Relaxed point defects in P4O3S6 (P21/m)

Each is one defect in a periodic cell, named by the atoms that it adds and removes. Nearby atoms may have rearranged, and its site needn't be the most stable one. Unless it was free, the lattice is the bulk crystal's, which may come from another functional.

One O vacancy (O17P24S36, charge -1, atomic moments summing to 0.6 μB), loosely relaxed in r2SCAN+rVV10:
77
Lattice="8.2711 0 -6.7553 0 12.1715 0 11.3889 0 6.9545" pbc="T T T"
S 8.032 2.625 -5.853
S 10.197 10.899 -4.675
S 10.127 7.523 -4.595
P 9.238 2.993 -4.437
O 8.948 4.424 -3.686
P 9.361 9.252 -3.609
P 5.482 3.034 -3.064
O 5.928 10.318 -3.104
P 12.143 3.119 -3.025
O 5.985 7.829 -3.023
O 12.529 7.943 -2.974
O 12.587 10.431 -3.02
P 9.232 1.822 -2.456
S 8.034 0.384 -2.113
S 4.709 1.304 -2.084
S 11.241 1.406 -2.105
P 2.653 1.51 -2.118
P 15.767 1.595 -2.055
P 2.616 4.451 -2.064
P 9.253 4.645 -2.111
P 5.72 9.101 -2.068
P 15.799 4.528 -2.032
S 4.668 4.701 -2.009
S 11.322 4.812 -1.991
P 12.286 9.211 -2.01
S 10.247 9.284 -1.673
O 8.891 3.161 -1.586
S 3.699 9.054 -1.649
O 2.36 2.967 -1.481
O 15.427 3.06 -1.456
S 16.803 9.089 -1.542
S 1.715 0.096 -1.307
S 14.686 0.225 -1.304
S 14.758 5.914 -1.253
S 8.3 6.042 -1.291
S 1.646 5.816 -1.203
S 6.849 9.205 -0.567
S 13.343 9.203 -0.457
S 12.852 3.047 0.77
S 6.127 3.099 0.792
S 4.867 6.277 1.435
S 11.452 6.295 1.441
S 17.807 11.861 1.395
S 4.965 12.02 1.351
S 9.39 3.099 1.546
S 11.345 12.014 1.475
S 17.946 6.157 1.582
O 4.246 9.156 1.606
O 17.202 9.002 1.742
O 10.717 9.14 1.695
S 2.974 3.065 1.797
S 15.949 3.044 1.967
P 7.527 3.089 2.104
S 8.41 7.397 2.25
P 3.919 7.698 2.223
P 3.978 10.649 2.172
P 13.912 3.024 2.317
P 10.463 7.652 2.282
P 16.901 10.49 2.297
P 10.421 10.608 2.309
S 14.843 10.683 2.322
S 8.365 10.808 2.291
S 14.914 7.288 2.386
P 16.97 7.541 2.392
O 7.276 1.825 3.14
O 7.265 4.327 3.164
O 13.657 1.76 3.29
O 13.632 4.249 3.335
P 7.619 9.079 3.291
P 14.132 8.99 3.402
O 10.836 7.874 3.839
O 10.821 10.365 3.857
P 10.433 3.025 4.148
P 10.558 9.109 4.835
S 9.526 1.334 5.06
S 9.564 4.73 5.072
S 11.645 9.094 6.374

One O vacancy (O17P24S36, charge +1, atomic moments summing to 0.6 μB), loosely relaxed in r2SCAN+rVV10:
77
Lattice="8.2711 0 -6.7553 0 12.1715 0 11.3889 0 6.9545" pbc="T T T"
S 8.025 2.67 -5.869
S 10.217 10.874 -4.723
S 10.15 7.484 -4.591
P 9.225 3.015 -4.435
O 8.884 4.387 -3.631
P 9.394 9.233 -3.634
P 5.437 3.08 -3.057
O 6.035 7.844 -3.085
O 5.971 10.339 -3.072
O 12.618 10.427 -3.057
P 12.08 3.124 -3.009
O 12.557 7.931 -2.98
P 9.211 1.752 -2.464
S 8.01 0.282 -2.205
S 4.694 1.334 -2.087
S 11.22 1.37 -2.128
P 2.632 1.504 -2.116
P 5.749 9.072 -2.08
P 15.766 1.579 -1.951
P 2.561 4.447 -2.022
P 9.196 4.583 -2.049
S 4.613 4.724 -1.976
S 11.264 4.781 -1.95
P 12.312 9.215 -2.036
P 15.729 4.527 -1.944
S 3.722 9.024 -1.687
S 10.27 9.279 -1.694
O 8.879 3.062 -1.556
O 2.308 2.952 -1.464
S 1.709 0.068 -1.326
O 15.464 3.046 -1.347
S 8.222 5.94 -1.196
S 14.822 0.176 -1.121
S 1.559 5.775 -1.132
S 14.743 5.9 -1.117
S 6.871 9.142 -0.571
S 13.373 9.22 -0.481
S 6.312 3.037 0.715
S 12.791 3.073 0.804
S 4.982 11.974 1.284
S 4.892 6.243 1.44
S 11.482 6.298 1.39
S 11.346 12.018 1.426
S 18.007 6.248 1.467
S 17.907 11.959 1.492
O 4.268 9.118 1.583
O 10.735 9.142 1.645
O 17.273 9.097 1.722
S 2.95 3.11 1.796
S 9.408 3.089 1.892
S 15.906 3.121 1.98
P 3.996 10.614 2.133
S 8.435 7.391 2.198
P 3.942 7.67 2.221
P 10.488 7.657 2.234
S 8.368 10.802 2.234
P 7.381 3.057 2.268
P 13.873 3.055 2.344
S 14.972 7.352 2.291
P 17.027 7.607 2.322
P 16.957 10.545 2.344
P 10.425 10.604 2.262
S 14.91 10.75 2.328
O 7.116 1.803 3.25
P 7.634 9.069 3.24
O 13.637 1.773 3.294
O 7.085 4.296 3.255
O 13.58 4.266 3.372
P 14.177 9.017 3.353
P 10.307 3.092 3.822
O 10.869 7.876 3.79
O 10.826 10.371 3.811
S 9.554 1.369 4.829
P 10.572 9.109 4.784
S 9.514 4.771 4.865
S 8.545 9.069 5.165
S 11.655 9.111 6.331

Cl in place of one S atom (ClO18P24S35, charge +1), loosely relaxed in r2SCAN+rVV10:
78
Lattice="8.2711 0 -6.7553 0 12.1715 0 11.3889 0 6.9545" pbc="T T T"
S 7.97 3.035 -6.142
S 11.123 3.118 -5.01
P 9.088 3.075 -4.649
S 10.175 7.364 -4.635
P 5.662 7.671 -4.595
S 10.105 10.763 -4.601
O 8.911 1.766 -3.639
O 8.796 4.254 -3.589
P 9.364 9.032 -3.591
P 5.416 3.033 -3.134
P 12.083 3.163 -3.124
O 6.044 10.417 -3.073
O 6.053 7.917 -3.044
O 12.584 7.857 -3.004
O 12.534 10.356 -2.988
P 9.419 1.633 -2.161
S 4.635 1.341 -2.104
S 11.402 1.352 -2.088
P 9.191 4.524 -2.051
S 4.653 4.726 -2.094
P 5.789 9.176 -2.07
P 15.707 1.572 -1.989
P 15.705 4.523 -2.002
S 11.247 4.768 -2.024
P 12.3 9.094 -2.005
S 10.257 9.039 -1.656
S 3.763 9.163 -1.682
O 2.308 3.041 -1.529
O 8.998 2.974 -1.463
O 15.417 3.049 -1.4
S 1.618 0.18 -1.296
Cl 8.438 0.187 -1.329
S 1.647 5.905 -1.284
S 14.736 0.188 -1.162
S 8.187 5.825 -1.17
S 14.734 5.906 -1.18
S 13.364 9.115 -0.458
S 6.901 9.223 -0.544
S 6.292 3.006 0.654
S 12.762 3.059 0.743
S 4.939 6.261 1.362
S 11.412 6.276 1.41
S 4.817 12.005 1.396
S 11.369 12.005 1.414
S 18.014 6.282 1.532
S 17.977 12.01 1.479
O 4.22 9.116 1.603
O 10.719 9.137 1.656
O 17.319 9.143 1.746
S 9.379 3.045 1.862
S 15.881 3.044 1.905
P 7.351 3.036 2.218
S 8.401 7.421 2.234
P 3.957 7.634 2.194
P 3.899 10.579 2.21
P 13.85 3.048 2.279
S 14.996 7.435 2.335
P 10.458 7.658 2.259
P 10.441 10.604 2.271
P 17.027 10.621 2.327
S 8.384 10.829 2.266
S 14.969 10.825 2.308
O 7.069 1.793 3.205
O 7.068 4.287 3.194
O 13.587 1.799 3.267
O 13.599 4.293 3.273
P 7.633 9.108 3.287
P 14.21 9.131 3.359
P 10.266 3.051 3.803
O 10.857 7.882 3.806
O 10.85 10.376 3.813
S 9.492 1.346 4.824
P 13.962 1.564 4.819
P 13.981 4.518 4.825
S 9.491 4.755 4.823
P 10.6 9.123 4.805
S 8.571 9.115 5.198
S 11.693 9.124 6.336

Cl in place of one S atom (ClO18P24S35, charge -1), loosely relaxed in r2SCAN+rVV10:
78
Lattice="8.2711 0 -6.7553 0 12.1715 0 11.3889 0 6.9545" pbc="T T T"
S 7.889 2.902 -5.92
S 10.113 7.477 -4.613
S 10.14 10.901 -4.628
P 9.127 3.008 -4.486
O 9.192 1.696 -3.589
P 9.352 9.2 -3.623
O 8.697 4.123 -3.396
P 12.211 3.596 -3.295
P 5.397 2.887 -3.065
O 6.015 7.79 -3.071
O 6.013 10.279 -3.073
O 12.539 7.946 -3.013
O 12.573 10.44 -3.041
S 11.947 1.807 -2.405
S 4.631 4.632 -2.081
P 5.766 9.04 -2.077
S 4.513 1.247 -2.024
P 9.588 1.351 -2.009
P 15.789 4.532 -1.954
S 11.161 5.043 -2.043
P 12.283 9.207 -2.042
P 15.818 1.586 -1.927
P 9.24 4.35 -1.89
S 3.731 9.046 -1.706
S 10.246 9.217 -1.691
Cl 7.449 0.581 -1.574
O 2.191 3.046 -1.567
O 9.287 2.85 -1.338
O 15.517 3.063 -1.336
S 14.817 5.92 -1.133
S 14.947 0.175 -1.047
S 8.134 5.561 -0.935
S 6.861 9.032 -0.556
S 13.363 9.195 -0.5
S 12.818 3.018 0.682
S 6.255 3.006 0.761
S 4.908 11.989 1.271
S 4.893 6.323 1.377
S 11.425 6.272 1.413
S 11.344 11.988 1.359
S 17.979 6.172 1.504
S 18.004 11.909 1.518
S 2.726 3.535 1.644
O 10.706 9.124 1.631
O 4.184 9.166 1.578
O 17.308 9.043 1.729
S 15.893 2.913 1.948
S 9.397 3.049 1.874
S 8.396 7.406 2.225
P 10.453 7.648 2.243
P 3.903 7.7 2.188
P 10.417 10.601 2.225
P 3.927 10.658 2.153
S 8.361 10.81 2.211
P 7.365 3.033 2.271
P 13.85 2.994 2.255
S 14.966 7.353 2.3
P 17.027 7.567 2.33
P 17.038 10.521 2.334
S 14.976 10.741 2.308
O 13.622 4.27 3.224
O 7.122 1.799 3.288
O 13.503 1.772 3.255
O 7.157 4.3 3.252
P 14.193 9.048 3.334
P 7.619 9.103 3.25
P 10.339 3.087 3.775
O 10.839 7.894 3.791
O 10.825 10.382 3.775
S 9.603 1.391 4.831
P 13.868 1.558 4.817
P 13.961 4.494 4.786
S 9.573 4.773 4.83
P 10.577 9.141 4.777
S 8.552 9.129 5.164
S 13.027 5.932 5.566
S 12.874 0.192 5.651
S 11.669 9.141 6.308

Cl in place of one S atom (ClO18P24S35, atomic moments summing to 0.5 μB), loosely relaxed in r2SCAN+rVV10:
78
Lattice="8.2711 0 -6.7553 0 12.1715 0 11.3889 0 6.9545" pbc="T T T"
S 8.036 3.083 -6.146
S 11.139 3.036 -4.95
Cl 10.291 7.034 -4.843
P 9.104 3.076 -4.597
S 10.141 11.056 -4.548
O 8.811 1.841 -3.599
O 8.851 4.331 -3.613
P 9.165 9.679 -3.283
P 5.491 3.015 -3.166
O 6.006 7.897 -3.065
O 12.603 10.327 -3.078
O 5.954 10.395 -3.053
P 12.046 3.023 -3.023
O 12.259 7.862 -2.994
S 4.714 4.722 -2.155
S 4.7 1.336 -2.12
P 9.233 4.565 -2.06
P 5.717 9.137 -2.071
S 11.224 1.353 -1.986
P 15.749 1.524 -2.02
P 9.172 1.618 -2.042
P 15.753 4.476 -2.024
S 11.291 4.74 -2.015
P 12.233 9.162 -2.026
S 3.684 9.112 -1.714
O 2.367 3.044 -1.581
O 8.919 3.1 -1.452
S 10.272 9.504 -1.494
O 15.47 3.002 -1.423
S 1.678 0.189 -1.315
S 14.788 0.139 -1.188
S 8.165 0.271 -1.2
S 14.789 5.867 -1.203
S 8.306 5.981 -1.242
S 13.403 9.059 -0.55
S 6.802 9.143 -0.534
S 6.273 3.011 0.657
S 12.842 2.987 0.696
S 4.916 11.863 1.251
S 11.507 6.238 1.498
S 17.987 6.281 1.503
S 5.181 6.369 1.516
S 11.441 11.967 1.483
S 17.962 12.011 1.527
O 3.965 9.065 1.567
O 10.811 9.097 1.721
O 17.299 9.148 1.744
S 9.4 2.995 1.826
S 15.965 2.998 1.865
P 7.366 2.995 2.188
P 13.932 3 2.227
S 8.481 7.375 2.244
P 3.921 7.586 2.184
P 3.877 10.58 2.152
S 8.434 10.76 2.242
S 14.972 7.426 2.278
P 10.53 7.621 2.318
P 17.025 7.667 2.334
P 10.492 10.567 2.31
P 16.994 10.618 2.342
S 14.936 10.823 2.278
O 7.103 1.749 3.181
O 13.663 1.769 3.234
O 7.112 4.243 3.179
O 13.677 4.26 3.201
P 7.661 9.054 3.267
P 14.179 9.115 3.307
P 10.326 2.998 3.744
O 10.883 7.855 3.877
O 10.852 10.352 3.869
S 9.536 1.31 4.776
P 14.033 1.561 4.793
P 14.045 4.508 4.752
S 9.539 4.692 4.771
P 10.596 9.103 4.86
S 8.558 9.076 5.2
S 13.08 5.908 5.555
S 11.665 9.127 6.409

Cl in place of one S atom (ClO18P24S35, charge +1), relaxed in HSE06:
78
Lattice="8.2711 0 -6.7553 0 12.1715 0 11.3889 0 6.9545" pbc="T T T"
S 7.99 3.091 -6.185
P 9.117 3.085 -4.701
Cl 10.201 7.286 -4.663
P 5.643 7.666 -4.591
S 10.071 10.974 -4.536
O 8.981 1.745 -3.777
O 8.808 4.208 -3.597
P 5.435 3.023 -3.184
P 12.085 3.182 -3.205
O 5.926 10.401 -3.056
O 6.036 7.918 -3.046
O 12.391 7.902 -2.975
O 12.486 10.393 -2.97
P 9.028 10.289 -2.853
P 9.473 1.509 -2.298
S 4.679 1.338 -2.153
S 11.485 1.359 -2.24
P 9.194 4.382 -2.051
P 15.735 4.49 -2.052
S 4.694 4.705 -2.14
P 5.725 9.152 -2.072
P 15.758 1.553 -2
S 11.226 4.703 -2.02
P 12.246 9.155 -1.984
S 3.716 9.095 -1.679
O 2.367 3.031 -1.563
O 9.015 2.823 -1.547
S 10.21 9.182 -1.531
S 8.549 12.131 -1.495
O 15.463 3.029 -1.435
S 1.689 0.182 -1.312
S 1.713 5.884 -1.316
S 14.765 5.875 -1.243
S 14.81 0.179 -1.146
S 8.196 5.644 -1.112
S 6.85 9.227 -0.556
S 13.364 9.071 -0.49
S 6.295 2.928 0.658
S 12.786 3.03 0.742
S 4.856 11.925 1.343
S 5.004 6.374 1.438
S 11.426 6.269 1.457
S 17.996 6.295 1.529
S 11.396 11.97 1.458
S 17.911 11.994 1.525
O 4.014 9.141 1.642
S 2.865 3.213 1.674
O 10.754 9.116 1.714
S 9.389 2.989 1.835
O 17.279 9.14 1.765
S 15.901 3.03 1.873
P 7.371 2.976 2.2
P 3.882 7.65 2.218
P 3.861 10.623 2.243
P 13.883 3.028 2.263
S 8.434 7.42 2.264
S 14.991 7.406 2.342
P 10.48 7.646 2.306
P 10.466 10.58 2.309
P 16.954 10.603 2.342
S 8.418 10.789 2.283
S 14.906 10.78 2.312
O 7.106 1.753 3.204
O 7.095 4.234 3.157
O 13.634 1.788 3.253
O 13.641 4.27 3.251
P 7.667 9.092 3.305
P 14.201 9.079 3.36
P 10.286 3.026 3.749
O 10.861 7.872 3.85
O 10.852 10.357 3.851
S 9.508 4.722 4.746
S 9.533 1.346 4.793
P 14.021 1.562 4.795
P 14.034 4.499 4.791
P 10.601 9.113 4.837
S 8.578 9.099 5.209
S 11.676 9.12 6.373

Cl in place of one S atom (ClO18P24S35, atomic moments summing to 0.5 μB), loosely relaxed in HSE06:
78
Lattice="8.2711 0 -6.7553 0 12.1715 0 11.3889 0 6.9545" pbc="T T T"
S 8.024 3.078 -6.114
S 11.12 3.029 -4.939
Cl 10.285 7.063 -4.853
P 9.095 3.072 -4.576
S 10.139 11.057 -4.532
O 8.811 1.847 -3.578
O 8.856 4.324 -3.598
P 9.18 9.662 -3.279
P 5.46 3.017 -3.165
O 6.004 7.901 -3.086
O 12.598 10.323 -3.097
O 5.953 10.384 -3.075
P 12.018 3.023 -3.028
O 12.253 7.873 -3.011
S 4.707 4.713 -2.151
S 4.698 1.345 -2.119
P 2.652 1.566 -2.15
P 9.238 4.562 -2.054
P 5.724 9.133 -2.096
S 11.219 1.363 -1.989
P 15.757 1.533 -2.014
P 9.177 1.626 -2.03
P 15.76 4.471 -2.013
S 11.29 4.732 -2.018
P 12.235 9.165 -2.047
S 3.702 9.109 -1.732
O 2.377 3.043 -1.573
S 10.289 9.508 -1.503
O 15.481 3.003 -1.42
O 8.929 3.103 -1.449
S 1.714 5.9 -1.382
S 1.701 0.195 -1.298
S 14.81 0.148 -1.179
S 8.189 0.27 -1.19
S 14.81 5.858 -1.184
S 8.329 5.979 -1.234
S 13.409 9.047 -0.589
S 6.808 9.145 -0.565
S 6.264 3.013 0.689
S 12.835 2.988 0.728
S 4.908 11.837 1.23
S 11.49 6.25 1.481
S 17.971 6.291 1.482
S 5.182 6.384 1.498
S 11.42 11.958 1.472
S 17.942 11.999 1.51
O 3.957 9.065 1.565
O 10.799 9.098 1.719
O 17.291 9.144 1.736
S 9.383 3 1.839
S 15.945 2.998 1.881
P 3.867 10.572 2.144
P 7.36 3.001 2.209
S 8.483 7.387 2.248
P 3.913 7.591 2.175
S 8.438 10.751 2.25
P 13.924 3.003 2.253
S 14.977 7.437 2.278
P 10.525 7.627 2.309
P 17.022 7.671 2.322
P 10.487 10.562 2.304
P 16.99 10.608 2.329
S 14.941 10.805 2.28
O 7.107 1.76 3.196
O 7.116 4.242 3.199
O 13.677 4.256 3.225
O 13.666 1.777 3.257
P 7.685 9.056 3.271
P 14.201 9.112 3.307
P 10.295 2.999 3.743
O 10.882 7.862 3.858
O 10.851 10.345 3.854
S 9.533 1.316 4.772
P 14.049 4.502 4.767
S 9.536 4.684 4.772
P 10.603 9.102 4.84
S 8.576 9.074 5.187
S 11.671 9.128 6.379

Cl in place of one S atom (ClO18P24S35, charge -1), relaxed in HSE06:
78
Lattice="8.2711 0 -6.7553 0 12.1715 0 11.3889 0 6.9545" pbc="T T T"
S 7.934 3.046 -6.13
S 11.044 3.104 -5.019
P 9.036 3.057 -4.611
Cl 9.745 7.538 -4.478
S 10.175 10.791 -4.545
O 8.818 1.799 -3.637
O 8.758 4.278 -3.608
P 9.299 9.219 -3.436
P 5.431 3.055 -3.151
P 11.981 3.126 -3.129
O 12.665 7.794 -3.108
O 6.005 7.879 -3.08
O 12.648 10.286 -3.079
O 6.002 10.365 -3.072
S 4.683 1.367 -2.124
S 11.288 1.399 -2.121
P 2.636 1.578 -2.14
P 9.238 1.561 -2.103
P 2.629 4.518 -2.136
P 9.158 4.503 -2.065
S 4.677 4.728 -2.106
S 11.194 4.784 -2.084
P 12.432 8.989 -2.145
P 5.776 9.119 -2.08
P 15.746 1.563 -1.994
P 15.736 4.501 -2.026
S 10.416 9.035 -1.656
S 3.76 9.123 -1.668
O 2.357 3.045 -1.546
O 8.937 3.015 -1.489
O 15.466 3.037 -1.412
S 1.703 0.193 -1.296
S 8.338 0.151 -1.26
S 1.676 5.892 -1.298
S 8.176 5.828 -1.181
S 14.799 5.89 -1.192
S 14.813 0.18 -1.144
S 6.89 9.124 -0.575
S 13.465 9.076 -0.553
S 6.277 2.967 0.676
S 12.795 3.055 0.756
S 4.574 6.191 1.194
S 4.823 11.987 1.354
S 11.427 11.973 1.425
S 17.846 6.248 1.467
S 11.308 6.269 1.485
O 4.168 9.087 1.498
S 17.938 11.973 1.495
O 10.733 9.135 1.722
O 17.267 9.121 1.746
S 9.364 3.004 1.841
S 15.902 3.046 1.902
P 5.187 7.788 2.077
P 3.955 10.493 2.133
P 7.34 3.005 2.21
P 13.884 3.05 2.282
S 14.926 7.464 2.347
P 10.427 7.683 2.347
P 16.972 7.654 2.34
P 10.486 10.61 2.305
P 17.001 10.59 2.344
S 14.958 10.819 2.336
S 8.449 10.87 2.329
S 8.375 7.521 2.363
O 7.094 1.778 3.219
O 7.091 4.255 3.189
O 13.637 1.808 3.27
O 13.64 4.289 3.271
P 14.211 9.149 3.4
P 7.672 9.22 3.42
P 10.269 3.033 3.745
O 10.916 10.397 3.839
O 10.891 7.915 3.869
S 9.524 1.356 4.793
S 9.512 4.726 4.757
P 10.677 9.169 4.853
S 8.68 9.209 5.286
S 11.803 9.167 6.353

Se in place of one P atom (O18P23S36Se, charge +1), loosely relaxed in r2SCAN+rVV10:
78
Lattice="8.2711 0 -6.7553 0 12.1715 0 11.3889 0 6.9545" pbc="T T T"
S 7.888 3.07 -6.114
S 10.942 2.826 -5.002
S 10.14 7.411 -4.595
S 10.181 10.824 -4.62
P 8.851 2.906 -4.499
O 8.647 1.679 -3.57
P 9.395 9.133 -3.585
O 8.726 4.201 -3.54
P 5.339 3.173 -3.213
P 11.616 2.838 -3.08
O 6.044 7.9 -3.087
O 6.028 10.401 -3.08
O 12.635 10.352 -3.068
O 12.594 7.856 -3.034
S 4.63 1.428 -2.207
S 11.346 4.666 -2.182
S 11.99 1.269 -2.088
S 4.593 4.834 -2.129
P 5.788 9.143 -2.09
P 12.362 9.122 -2.059
P 15.777 1.557 -2.011
P 9.206 4.504 -2.03
P 15.697 4.51 -2.006
Se 7.971 1.607 -1.69
S 3.761 9.119 -1.678
S 10.332 9.137 -1.667
O 2.294 3.081 -1.534
O 15.445 3.02 -1.414
S 1.662 0.205 -1.324
O 9.094 3.131 -1.281
S 8.441 6.061 -1.29
S 14.863 0.128 -1.182
S 1.577 5.928 -1.241
S 14.724 5.885 -1.18
S 9.014 0.086 -0.947
S 6.902 9.147 -0.572
S 13.435 9.139 -0.514
S 6.276 3.011 0.658
S 12.689 3.121 0.736
S 4.862 6.214 1.338
S 4.923 11.932 1.265
S 11.477 6.305 1.402
S 17.985 6.287 1.48
S 11.419 12.02 1.487
S 17.921 12.021 1.473
O 4.218 9.083 1.553
O 17.288 9.149 1.72
O 10.769 9.153 1.68
S 9.392 3.079 1.834
S 15.799 3.178 1.844
P 3.963 10.568 2.135
P 7.377 3.032 2.216
S 8.454 7.422 2.227
P 3.927 7.619 2.17
P 13.78 3.13 2.267
S 14.971 7.432 2.305
P 10.509 7.666 2.265
P 17.026 7.671 2.321
P 10.473 10.609 2.309
P 16.997 10.619 2.324
S 8.414 10.813 2.285
S 14.94 10.833 2.328
O 7.103 1.776 3.189
O 13.551 1.866 3.244
O 7.029 4.263 3.189
O 13.528 4.356 3.284
P 7.657 9.085 3.289
P 14.209 9.118 3.365
P 10.285 3.085 3.773
O 10.893 7.882 3.818
O 10.865 10.376 3.852
S 9.554 1.353 4.782
P 13.952 1.619 4.786
P 13.924 4.573 4.835
S 9.475 4.769 4.788
P 10.619 9.111 4.83
S 8.587 9.077 5.202
S 11.703 9.128 6.365

Se in place of one P atom (O18P23S36Se, charge -1), loosely relaxed in r2SCAN+rVV10:
78
Lattice="8.2711 0 -6.7553 0 12.1715 0 11.3889 0 6.9545" pbc="T T T"
S 7.963 3.051 -6.047
S 10.16 10.805 -4.656
P 9.17 2.983 -4.577
S 10.062 7.404 -4.581
O 9.275 4.259 -3.666
P 9.331 9.142 -3.608
O 8.783 1.814 -3.521
Se 12.071 2.632 -3.246
P 5.489 3.179 -3.135
O 5.983 7.922 -3.068
O 12.575 10.311 -3.052
O 12.534 7.835 -3.012
O 5.987 10.413 -3.043
S 11.207 0.98 -2.055
S 4.709 1.441 -2.142
S 4.635 4.826 -2.079
P 5.735 9.155 -2.06
P 9.228 1.617 -1.98
P 15.773 1.571 -2.017
P 15.761 4.522 -2.016
P 9.327 4.66 -2.024
P 12.265 9.089 -2.041
S 3.699 9.143 -1.691
S 10.235 9.151 -1.685
O 2.304 3.065 -1.61
S 11.053 5.36 -1.581
S 7.713 5.621 -1.614
S 16.779 9.231 -1.5
O 15.475 3.044 -1.422
O 9.193 3.095 -1.428
S 14.806 0.182 -1.194
S 14.815 5.918 -1.189
S 8.172 0.307 -1.103
S 6.826 9.122 -0.535
S 13.33 9.104 -0.487
S 6.315 3.035 0.657
S 12.858 3.124 0.661
S 4.966 11.837 1.288
S 4.772 6.146 1.389
S 17.978 6.323 1.494
S 11.437 11.997 1.474
S 17.945 12.049 1.537
S 2.804 2.434 1.551
S 11.439 6.276 1.638
O 4.167 9.024 1.572
O 17.285 9.179 1.748
S 9.433 3.069 1.843
O 10.757 9.142 1.766
S 15.971 3.166 1.877
P 3.938 10.517 2.144
P 7.395 3.043 2.188
P 13.934 3.115 2.205
P 3.849 7.565 2.207
S 8.405 7.469 2.314
S 14.952 7.468 2.295
P 17.011 7.696 2.335
P 10.467 10.63 2.323
S 8.411 10.856 2.252
S 14.941 10.858 2.317
P 10.464 7.679 2.397
P 17 10.648 2.36
O 7.154 1.79 3.181
O 13.685 1.845 3.176
O 7.116 4.286 3.187
O 13.625 4.34 3.211
P 7.629 9.182 3.313
P 14.175 9.154 3.342
P 10.342 3.052 3.764
O 10.82 10.441 3.888
O 10.801 7.949 3.954
P 14.042 1.612 4.733
S 9.559 1.361 4.801
P 13.981 4.551 4.773
S 9.544 4.736 4.795
P 10.543 9.219 4.906
S 13.103 0.189 5.532
S 12.99 5.918 5.609
S 11.635 9.247 6.436

Se in place of one P atom (O18P23S36Se, charge -3), loosely relaxed in r2SCAN+rVV10:
78
Lattice="8.2711 0 -6.7553 0 12.1715 0 11.3889 0 6.9545" pbc="T T T"
Se 8.769 2.174 -5.521
S 10.218 10.915 -4.641
S 10.073 7.488 -4.451
P 9.38 9.289 -3.556
P 5.716 2.901 -3.496
P 11.637 2.839 -3.335
O 7.992 4.432 -3.348
O 8.146 1.132 -3.086
O 6.003 7.894 -3.065
O 6.036 10.387 -3.096
O 12.633 10.412 -3.032
O 12.519 7.932 -2.921
S 10.885 4.596 -2.469
S 4.873 1.247 -2.393
S 5.03 4.623 -2.387
P 2.98 4.478 -2.315
S 10.98 1.286 -2.079
P 8.777 4.435 -2.086
P 15.666 4.591 -2.076
P 5.792 9.152 -2.076
P 15.766 1.663 -2.024
P 12.295 9.23 -1.994
P 8.852 1.415 -1.808
O 2.627 3.015 -1.718
S 3.766 9.191 -1.66
S 10.275 9.348 -1.624
S 1.853 0.175 -1.505
O 8.697 2.971 -1.381
O 15.458 3.135 -1.417
S 2.134 5.906 -1.416
S 16.874 8.991 -1.428
S 14.65 5.974 -1.264
S 14.788 0.255 -1.206
S 8.446 5.857 -0.797
S 6.88 9.146 -0.557
S 13.366 9.254 -0.446
S 8.452 0.239 -0.314
S 19.252 3.723 0.209
S 12.795 3.109 0.636
S 6.207 3.052 0.747
S 5.043 11.887 1.285
S 2.714 2.547 1.435
S 17.922 11.926 1.37
S 4.799 6.211 1.503
S 17.864 6.275 1.466
S 11.537 6.357 1.461
S 15.994 2.973 1.62
O 4.188 9.083 1.63
O 17.256 9.12 1.732
S 11.49 12.037 1.696
O 10.784 9.186 1.802
S 9.449 3.166 1.914
P 7.533 3.098 2.124
P 13.989 3.057 2.084
P 3.996 10.604 2.16
S 8.476 7.435 2.284
P 3.87 7.638 2.288
P 10.536 7.678 2.33
P 16.969 7.653 2.349
P 17.001 10.599 2.316
S 14.945 10.837 2.323
S 14.911 7.464 2.363
S 8.437 10.841 2.441
P 10.504 10.641 2.456
O 13.751 1.806 3.088
O 13.851 4.298 3.117
O 7.175 1.844 3.203
O 7.054 4.34 3.168
P 7.716 9.084 3.389
P 14.185 9.172 3.405
O 10.902 7.855 3.9
O 10.862 10.343 4.01
P 14.231 1.541 4.604
P 10.667 3.24 4.825
S 9.416 5 4.885
P 10.626 9.053 4.939
S 9.52 1.409 5.052
S 11.743 9 6.456

Se in place of one P atom (O18P23S36Se, charge -2, atomic moments summing to 0.6 μB), loosely relaxed in r2SCAN+rVV10:
78
Lattice="8.2711 0 -6.7553 0 12.1715 0 11.3889 0 6.9545" pbc="T T T"
S 7.94 3.226 -6.462
S 6.668 6.277 -5.413
Se 9.262 2.199 -5.258
P 5.705 7.673 -4.615
S 10.23 7.226 -4.527
S 9.943 10.638 -4.367
P 12.012 10.599 -4.445
P 5.654 3.106 -3.46
O 8.46 4.447 -3.382
P 9.368 8.815 -3.412
O 6.09 10.444 -3.156
P 11.803 3.108 -3.067
O 6.078 7.952 -3.07
O 7.859 1.424 -2.959
O 12.68 7.867 -3.014
O 12.484 10.343 -2.919
S 4.906 1.391 -2.384
S 10.859 1.384 -2.306
P 2.855 1.573 -2.302
P 2.801 4.515 -2.28
S 4.844 4.761 -2.336
P 15.703 1.545 -2.101
P 5.829 9.23 -2.113
P 8.919 4.548 -1.981
P 15.667 4.494 -2.034
P 12.339 9.048 -1.97
S 11.051 4.705 -1.924
P 8.758 1.578 -1.784
O 2.552 3.035 -1.676
S 3.798 9.21 -1.737
O 15.399 3.003 -1.471
S 10.345 8.842 -1.519
S 16.911 9.046 -1.454
S 1.944 0.163 -1.44
S 1.87 5.894 -1.393
S 14.774 0.126 -1.282
O 8.732 3.101 -1.227
S 14.717 5.865 -1.163
S 8.21 5.943 -0.817
S 6.879 9.309 -0.564
S 13.464 9.09 -0.458
S 8.531 0.31 -0.331
S 12.76 3.029 0.652
S 6.142 3.094 0.657
S 5.043 6.406 1.271
S 17.95 11.99 1.311
S 11.506 6.259 1.489
S 4.566 12.064 1.469
O 4.1 9.166 1.645
S 11.562 11.96 1.6
S 15.938 3.09 1.652
S 2.872 3.4 1.679
O 17.358 9.135 1.695
S 9.334 3.13 1.805
O 10.83 9.114 1.77
P 7.28 3.073 2.141
P 13.935 3.052 2.125
P 3.982 7.647 2.197
P 17.065 10.625 2.249
S 15.007 10.826 2.224
S 8.481 7.418 2.283
S 15.032 7.442 2.299
P 10.543 7.626 2.338
P 10.564 10.584 2.39
S 8.497 10.803 2.366
O 7.051 1.797 3.114
O 13.75 1.801 3.13
O 13.707 4.287 3.146
O 7.022 4.301 3.172
P 14.26 9.15 3.308
P 7.741 9.092 3.369
P 10.247 3.083 3.711
O 10.915 7.832 3.9
O 10.915 10.327 3.949
S 9.484 1.352 4.703
S 9.443 4.742 4.794
P 10.669 9.061 4.913
S 11.785 9.049 6.428
